Relaxed structures: Fr4OCl2

Films of Fr4OCl2 with (100) faces were cut to different thicknesses. Each has the bulk's composition, and bare surfaces. Indices refer to the conventional cell of the ordered crystal (I4/mmm). The in-plane lattice was held at the bulk's, and all atoms relaxed.

Fr4OCl2 (I4/mmm), relaxed in r2SCAN+D4:
{"group": "I4/mmm", "cell": {"a": 5.845, "c": 17.74}, "sites": [["Cl", "4e", 0, 0, 0.3657], ["Fr", "4c", 0, 0.5, 0], ["Fr", "4e", 0, 0, 0.1594], ["O", "2a", 0, 0, 0]]}

The (100) surface of Fr4OCl2 (I4/mmm), 5.8 Å film, relaxed in HSE06:
14
Lattice="5.915 0 0 0 17.8487 0 0 0 15.9049" pbc="T T F"
Fr 0 0 6.345
Fr 0 8.924 6.264
Fr 2.957 6.109 6.722
Fr 2.957 11.74 6.722
O 2.957 8.924 6.901
Cl 2.957 2.481 7.235
Cl 2.957 15.367 7.235
Cl 0 6.443 8.67
Cl 0 11.406 8.67
O 0 0 9.003
Fr 0 2.815 9.183
Fr 0 15.033 9.183
Fr 2.957 0 9.641
Fr 2.957 8.924 9.56

The (100) surface of Fr4OCl2 (I4/mmm), 5.8 Å film, relaxed in PBEsol:
14
Lattice="5.8099 0 0 0 17.4881 0 0 0 15.9049" pbc="T T F"
Fr 0 8.744 6.185
Fr 0 0 6.415
Fr 2.905 5.95 6.721
Fr 2.905 11.538 6.721
O 2.905 8.744 6.854
Cl 2.905 2.384 7.309
Cl 2.905 15.104 7.309
Cl 0 6.36 8.596
Cl 0 11.128 8.596
O 0 0 9.051
Fr 0 2.794 9.184
Fr 0 14.694 9.184
Fr 2.905 8.744 9.49
Fr 2.905 0 9.72

The (100) surface of Fr4OCl2 (I4/mmm), 5.8 Å film, relaxed in r2SCAN:
14
Lattice="5.8788 0 0 0 17.8285 0 0 0 15.9049" pbc="T T F"
Fr 0 8.914 6.191
Fr 0 0 6.372
Fr 2.939 6.078 6.72
Fr 2.939 11.75 6.72
O 2.939 8.914 6.853
Cl 2.939 2.44 7.235
Cl 2.939 15.389 7.235
Cl 0 6.475 8.67
Cl 0 11.354 8.67
O 0 0 9.052
Fr 0 2.836 9.184
Fr 0 14.992 9.184
Fr 2.939 8.914 9.533
Fr 2.939 0 9.714

The (100) surface of Fr4OCl2 (I4/mmm), 5.8 Å film, relaxed in r2SCAN+D4:
14
Lattice="5.8456 0 0 0 17.7338 0 0 0 15.9049" pbc="T T F"
Fr 0 8.867 6.159
Fr 0 0 6.383
Fr 2.923 6.037 6.712
Fr 2.923 11.697 6.712
O 2.923 8.867 6.837
Cl 2.923 2.412 7.238
Cl 2.923 15.322 7.238
Cl 0 6.455 8.666
Cl 0 11.279 8.666
O 0 0 9.068
Fr 0 2.83 9.193
Fr 0 14.904 9.193
Fr 2.923 8.867 9.522
Fr 2.923 0 9.746

The (100) surface of Fr4OCl2 (I4/mmm), 8.7 Å film, relaxed in HSE06:
21
Lattice="5.915 0 0 0 17.8487 0 0 0 18.8097" pbc="T T F"
Fr 0 8.924 6.23
O 2.957 8.924 6.508
Fr 0 0 6.575
Fr 2.957 6.106 6.702
Fr 2.957 11.743 6.702
Cl 2.957 2.576 6.963
Cl 2.957 15.273 6.963
O 0 0 9.405
Fr 2.957 0 9.405
Fr 0 2.898 9.405
Cl 0 6.641 9.405
Fr 2.957 8.924 9.405
Cl 0 11.208 9.405
Fr 0 14.951 9.405
Cl 2.957 2.576 11.847
Cl 2.957 15.273 11.847
Fr 2.957 6.106 12.108
Fr 2.957 11.743 12.108
Fr 0 0 12.235
O 2.957 8.924 12.302
Fr 0 8.924 12.58

The (100) surface of Fr4OCl2 (I4/mmm), 8.7 Å film, relaxed in PBEsol:
21
Lattice="5.8099 0 0 0 17.4881 0 0 0 18.8097" pbc="T T F"
Fr 0 8.744 6.147
Fr 0 0 6.595
O 2.905 8.744 6.556
Fr 2.905 5.94 6.88
Fr 2.905 11.548 6.88
Cl 2.905 2.482 7.013
Cl 2.905 15.006 7.013
O 0 0 9.405
Fr 2.905 0 9.405
Fr 0 2.836 9.405
Cl 0 6.52 9.405
Fr 2.905 8.744 9.405
Cl 0 10.968 9.405
Fr 0 14.652 9.405
Cl 2.905 2.482 11.797
Cl 2.905 15.006 11.797
Fr 2.905 5.94 11.929
Fr 2.905 11.548 11.929
Fr 0 0 12.215
O 2.905 8.744 12.253
Fr 0 8.744 12.662

The (100) surface of Fr4OCl2 (I4/mmm), 8.7 Å film, relaxed in r2SCAN:
21
Lattice="5.8788 0 0 0 17.8285 0 0 0 18.8097" pbc="T T F"
Fr 0 8.914 6.119
O 2.939 8.914 6.516
Fr 0 0 6.551
Fr 2.939 6.071 6.831
Fr 2.939 11.757 6.831
Cl 2.939 2.539 6.962
Cl 2.939 15.29 6.962
O 0 0 9.405
Fr 2.939 0 9.405
Fr 0 2.881 9.405
Cl 0 6.637 9.405
Fr 2.939 8.914 9.405
Cl 0 11.191 9.405
Fr 0 14.948 9.405
Cl 2.939 2.539 11.848
Cl 2.939 15.29 11.848
Fr 2.939 6.071 11.979
Fr 2.939 11.757 11.979
Fr 0 0 12.259
O 2.939 8.914 12.294
Fr 0 8.914 12.691

The (100) surface of Fr4OCl2 (I4/mmm), 8.7 Å film, relaxed in r2SCAN+D4:
21
Lattice="5.8456 0 0 0 17.7338 0 0 0 18.8097" pbc="T T F"
Fr 0 8.867 6.062
Fr 0 0 6.549
O 2.923 8.867 6.512
Fr 2.923 6.03 6.853
Fr 2.923 11.704 6.853
Cl 2.923 2.517 6.959
Cl 2.923 15.217 6.959
O 0 0 9.405
Fr 2.923 0 9.405
Fr 0 2.873 9.405
Cl 0 6.598 9.405
Fr 2.923 8.867 9.405
Cl 0 11.136 9.405
Fr 0 14.861 9.405
Cl 2.923 2.517 11.851
Cl 2.923 15.217 11.851
Fr 2.923 6.03 11.957
Fr 2.923 11.704 11.957
Fr 0 0 12.26
O 2.923 8.867 12.298
Fr 0 8.867 12.747

The (100) surface of Fr4OCl2 (I4/mmm), 11.6 Å film, relaxed in HSE06:
28
Lattice="5.915 0 0 0 17.8487 0 0 0 21.7146" pbc="T T F"
Fr 0 8.924 6.029
Fr 0 0 6.438
O 2.957 8.924 6.505
Fr 2.957 6.131 6.557
Fr 2.957 11.718 6.557
Cl 2.957 2.541 7.219
Cl 2.957 15.308 7.219
Cl 0 6.583 8.755
Cl 0 11.266 8.755
O 0 0 9.117
Fr 0 2.857 9.229
Fr 0 14.992 9.229
Fr 2.957 8.924 9.311
Fr 2.957 0 9.669
Fr 0 8.924 12.046
Fr 0 0 12.403
Fr 2.957 6.067 12.486
Fr 2.957 11.781 12.486
O 2.957 8.924 12.598
Cl 2.957 2.342 12.96
Cl 2.957 15.507 12.96
Cl 0 6.384 14.495
Cl 0 11.465 14.495
O 0 0 15.209
Fr 0 2.794 15.158
Fr 0 15.055 15.158
Fr 2.957 8.924 15.277
Fr 2.957 0 15.685

The (100) surface of Fr4OCl2 (I4/mmm), 11.6 Å film, relaxed in PBEsol:
28
Lattice="5.8099 0 0 0 17.4881 0 0 0 21.7146" pbc="T T F"
Fr 0 8.744 6.034
Fr 0 0 6.502
O 2.905 8.744 6.555
Fr 2.905 5.961 6.657
Fr 2.905 11.527 6.657
Cl 2.905 2.435 7.329
Cl 2.905 15.053 7.329
Cl 0 6.48 8.741
Cl 0 11.009 8.741
O 0 0 9.16
Fr 0 2.818 9.27
Fr 2.905 8.744 9.312
Fr 0 14.67 9.27
Fr 2.905 0 9.764
Fr 0 8.744 11.95
Fr 0 0 12.403
Fr 2.905 5.926 12.445
Fr 2.905 11.562 12.445
O 2.905 8.744 12.554
Cl 2.905 2.265 12.973
Cl 2.905 15.224 12.973
Cl 0 6.309 14.385
Cl 0 11.179 14.385
Fr 0 2.783 15.057
Fr 0 14.705 15.057
O 0 0 15.16
Fr 2.905 8.744 15.213
Fr 2.905 0 15.681

The (100) surface of Fr4OCl2 (I4/mmm), 11.6 Å film, relaxed in r2SCAN:
28
Lattice="5.8788 0 0 0 17.8285 0 0 0 21.7146" pbc="T T F"
Fr 0 8.914 6.015
Fr 0 0 6.452
O 2.939 8.914 6.519
Fr 2.939 6.089 6.634
Fr 2.939 11.739 6.634
Cl 2.939 2.508 7.244
Cl 2.939 15.321 7.244
Cl 0 6.589 8.819
Cl 0 11.239 8.819
O 0 0 9.147
Fr 0 2.864 9.289
Fr 2.939 8.914 9.329
Fr 0 14.964 9.289
Fr 2.939 0 9.719
Fr 0 8.914 11.996
Fr 0 0 12.385
Fr 2.939 6.05 12.426
Fr 2.939 11.778 12.426
O 2.939 8.914 12.567
Cl 2.939 2.325 12.896
Cl 2.939 15.503 12.896
Cl 0 6.406 14.471
Cl 0 11.422 14.471
Fr 0 2.825 15.081
Fr 0 15.003 15.081
O 0 0 15.196
Fr 2.939 8.914 15.263
Fr 2.939 0 15.7

The (100) surface of Fr4OCl2 (I4/mmm), 11.6 Å film, relaxed in r2SCAN+D4:
28
Lattice="5.8456 0 0 0 17.7338 0 0 0 21.7146" pbc="T T F"
Fr 0 8.867 5.998
Fr 0 0 6.472
O 2.923 8.867 6.518
Fr 2.923 6.042 6.653
Fr 2.923 11.692 6.653
Cl 2.923 2.491 7.267
Cl 2.923 15.243 7.267
Cl 0 6.556 8.835
Cl 0 11.178 8.835
O 0 0 9.163
Fr 0 2.854 9.327
Fr 2.923 8.867 9.323
Fr 0 14.88 9.327
Fr 2.923 0 9.742
Fr 0 8.867 11.973
Fr 0 0 12.391
Fr 2.923 6.013 12.388
Fr 2.923 11.721 12.388
O 2.923 8.867 12.551
Cl 2.923 2.311 12.879
Cl 2.923 15.423 12.879
Cl 0 6.376 14.447
Cl 0 11.358 14.447
Fr 0 2.825 15.062
Fr 0 14.909 15.062
O 0 0 15.196
Fr 2.923 8.867 15.242
Fr 2.923 0 15.717

The (100) surface of Fr4OCl2 (I4/mmm), 14.5 Å film, relaxed in HSE06:
35
Lattice="5.915 0 0 0 17.8487 0 0 0 24.6194" pbc="T T F"
Fr 0 8.924 6.13
Fr 0 0 6.456
O 2.957 8.924 6.475
Fr 2.957 6.129 6.672
Fr 2.957 11.719 6.672
Cl 2.957 2.574 7.105
Cl 2.957 15.275 7.105
O 0 0 9.173
Cl 0 6.597 9.16
Cl 0 11.252 9.16
Fr 0 2.856 9.284
Fr 0 14.993 9.284
Fr 2.957 8.924 9.375
Fr 2.957 0 9.546
Fr 0 0 12.31
Cl 2.957 2.461 12.31
Fr 2.957 6.069 12.31
Fr 0 8.924 12.31
O 2.957 8.924 12.31
Fr 2.957 11.78 12.31
Cl 2.957 15.388 12.31
Fr 2.957 0 15.073
Fr 2.957 8.924 15.244
Fr 0 2.856 15.336
Fr 0 14.993 15.336
O 0 0 15.446
Cl 0 6.597 15.459
Cl 0 11.252 15.459
Cl 2.957 2.574 17.515
Cl 2.957 15.275 17.515
Fr 2.957 6.129 17.948
Fr 2.957 11.719 17.948
O 2.957 8.924 18.145
Fr 0 0 18.163
Fr 0 8.924 18.49

The (100) surface of Fr4OCl2 (I4/mmm), 14.5 Å film, relaxed in PBEsol:
35
Lattice="5.8099 0 0 0 17.4881 0 0 0 24.6194" pbc="T T F"
Fr 0 8.744 6.182
Fr 0 0 6.519
O 2.905 8.744 6.569
Fr 2.905 5.964 6.82
Fr 2.905 11.524 6.82
Cl 2.905 2.462 7.224
Cl 2.905 15.026 7.224
O 0 0 9.212
Cl 0 6.503 9.158
Cl 0 10.985 9.158
Fr 0 2.811 9.322
Fr 0 14.678 9.322
Fr 2.905 8.744 9.403
Fr 2.905 0 9.643
Fr 0 0 12.31
Cl 2.905 2.402 12.31
Fr 2.905 5.923 12.31
Fr 0 8.744 12.31
O 2.905 8.744 12.31
Fr 2.905 11.566 12.31
Cl 2.905 15.086 12.31
Fr 2.905 0 14.977
Fr 2.905 8.744 15.216
Fr 0 2.811 15.297
Fr 0 14.678 15.297
O 0 0 15.407
Cl 0 6.503 15.461
Cl 0 10.985 15.461
Cl 2.905 2.462 17.395
Cl 2.905 15.026 17.395
Fr 2.905 5.964 17.799
Fr 2.905 11.524 17.799
Fr 0 0 18.101
O 2.905 8.744 18.051
Fr 0 8.744 18.438

The (100) surface of Fr4OCl2 (I4/mmm), 14.5 Å film, relaxed in r2SCAN:
35
Lattice="5.8788 0 0 0 17.8285 0 0 0 24.6194" pbc="T T F"
Fr 0 8.914 6.101
Fr 0 0 6.448
O 2.939 8.914 6.493
Fr 2.939 6.095 6.76
Fr 2.939 11.734 6.76
Cl 2.939 2.528 7.126
Cl 2.939 15.3 7.126
O 0 0 9.185
Cl 0 6.609 9.176
Cl 0 11.22 9.176
Fr 0 2.855 9.315
Fr 0 14.973 9.315
Fr 2.939 8.914 9.382
Fr 2.939 0 9.583
Fr 0 0 12.31
Cl 2.939 2.454 12.31
Fr 2.939 6.052 12.31
Fr 0 8.914 12.31
O 2.939 8.914 12.31
Fr 2.939 11.776 12.31
Cl 2.939 15.375 12.31
Fr 2.939 0 15.036
Fr 2.939 8.914 15.237
Fr 0 2.855 15.304
Fr 0 14.973 15.304
O 0 0 15.434
Cl 0 6.609 15.444
Cl 0 11.22 15.444
Cl 2.939 2.528 17.493
Cl 2.939 15.3 17.493
Fr 2.939 6.095 17.859
Fr 2.939 11.734 17.859
O 2.939 8.914 18.126
Fr 0 0 18.172
Fr 0 8.914 18.518

The (100) surface of Fr4OCl2 (I4/mmm), 14.5 Å film, relaxed in r2SCAN+D4:
35
Lattice="5.8456 0 0 0 17.7338 0 0 0 24.6194" pbc="T T F"
Fr 0 8.867 6.087
Fr 0 0 6.455
O 2.923 8.867 6.504
Fr 2.923 6.049 6.791
Fr 2.923 11.685 6.791
Cl 2.923 2.504 7.139
Cl 2.923 15.23 7.139
O 0 0 9.194
Cl 0 6.573 9.197
Cl 0 11.161 9.197
Fr 0 2.846 9.336
Fr 0 14.888 9.336
Fr 2.923 8.867 9.391
Fr 2.923 0 9.604
Fr 0 0 12.31
Cl 2.923 2.439 12.31
Fr 2.923 6.013 12.31
Fr 0 8.867 12.31
O 2.923 8.867 12.31
Fr 2.923 11.721 12.31
Cl 2.923 15.294 12.31
Fr 2.923 0 15.016
Fr 2.923 8.867 15.228
Fr 0 2.846 15.283
Fr 0 14.888 15.283
O 0 0 15.426
Cl 0 6.573 15.423
Cl 0 11.161 15.423
Cl 2.923 2.504 17.481
Cl 2.923 15.23 17.481
Fr 2.923 6.049 17.828
Fr 2.923 11.685 17.828
O 2.923 8.867 18.115
Fr 0 0 18.164
Fr 0 8.867 18.532
